Relaxed crystal structures

TiOsSi (P-62m), relaxed in r2SCAN:
{"group": "P-62m", "cell": {"a": 6.844, "c": 3.088}, "sites": [["Ti", "3f", 0.3948, 0, 0], ["Os", "3g", 0.7297, 0, 0.5], ["Si", "1a", 0, 0, 0], ["Si", "2d", "1/3", "2/3", 0.5]]}

LuTiSi (P4/nmm), relaxed in r2SCAN:
{"group": "P4/nmm", "origin": 2, "cell": {"a": 3.96, "c": 7.436}, "sites": [["Ti", "2a", 0.75, 0.25, 0], ["Lu", "2c", 0.25, 0.25, 0.6518], ["Si", "2c", 0.25, 0.25, 0.2469]]}

ZrTiNb (P3m1), relaxed in PBE:
{"group": "P3m1", "cell": {"a": 4.738, "c": 3.005}, "sites": [["Zr", "1a", 0, 0, 0], ["Ti", "1b", "1/3", "2/3", 0.4268], ["Nb", "1c", "2/3", "1/3", 0.6146]]}

TiNbMo (P3m1), relaxed in r2SCAN:
{"group": "P3m1", "cell": {"a": 4.5, "c": 2.855}, "sites": [["Mo", "1a", 0, 0, 0], ["Ti", "1b", "1/3", "2/3", 0.3222], ["Nb", "1c", "2/3", "1/3", 0.7172]]}

TiNbMo (I4mm), relaxed in r2SCAN:
{"group": "I4mm", "cell": {"a": 3.215, "c": 9.694}, "sites": [["Mo", "2a", 0, 0, 0], ["Ti", "2a", 0, 0, 0.6591], ["Nb", "2a", 0, 0, 0.3464]]}

TiNbMo (P4/nmm), relaxed in r2SCAN:
{"group": "P4/nmm", "origin": 2, "cell": {"a": 3.221, "c": 9.733}, "sites": [["Ti", "2c", 0.25, 0.25, 0.0973], ["Mo", "2c", 0.25, 0.25, 0.7516], ["Nb", "2c", 0.25, 0.25, 0.4086]]}

TiNbMo (Pmn21), relaxed in r2SCAN:
{"group": "Pmn2_1", "cell": {"a": 3.204, "b": 3.215, "c": 9.745}, "sites": [["Ti", "2a", 0, 0.1905, 0], ["Nb", "2a", 0, 0.2986, 0.3139], ["Mo", "2a", 0, 0.2615, 0.6586]]}

TiNbMo (Fmm2), relaxed in PBE:
{"group": "Fmm2", "cell": {"a": 3.219, "b": 4.691, "c": 13.39}, "sites": [["Mo", "4a", 0, 0, 0], ["Ti", "4a", 0, 0, 0.6584], ["Nb", "4a", 0, 0, 0.3366]]}

TiNbMo (P-3m1), relaxed in PBE:
{"group": "P-3m1", "cell": {"a": 4.624, "c": 5.407}, "sites": [["Nb", "1a", 0, 0, 0], ["Nb", "1b", 0, 0, 0.5], ["Ti", "2d", "1/3", "2/3", 0.1704], ["Mo", "2d", "1/3", "2/3", 0.6723]]}

TiNbMo (P-3m1), relaxed in r2SCAN:
{"group": "P-3m1", "cell": {"a": 4.489, "c": 5.728}, "sites": [["Mo", "1a", 0, 0, 0], ["Mo", "1b", 0, 0, 0.5], ["Ti", "2d", "1/3", "2/3", 0.1451], ["Nb", "2d", "1/3", "2/3", 0.6514]]}

TiNbMo (P-3m1), relaxed in r2SCAN:
{"group": "P-3m1", "cell": {"a": 4.538, "c": 5.613}, "sites": [["Ti", "1a", 0, 0, 0], ["Ti", "1b", 0, 0, 0.5], ["Mo", "2d", "1/3", "2/3", 0.1781], ["Nb", "2d", "1/3", "2/3", 0.6815]]}
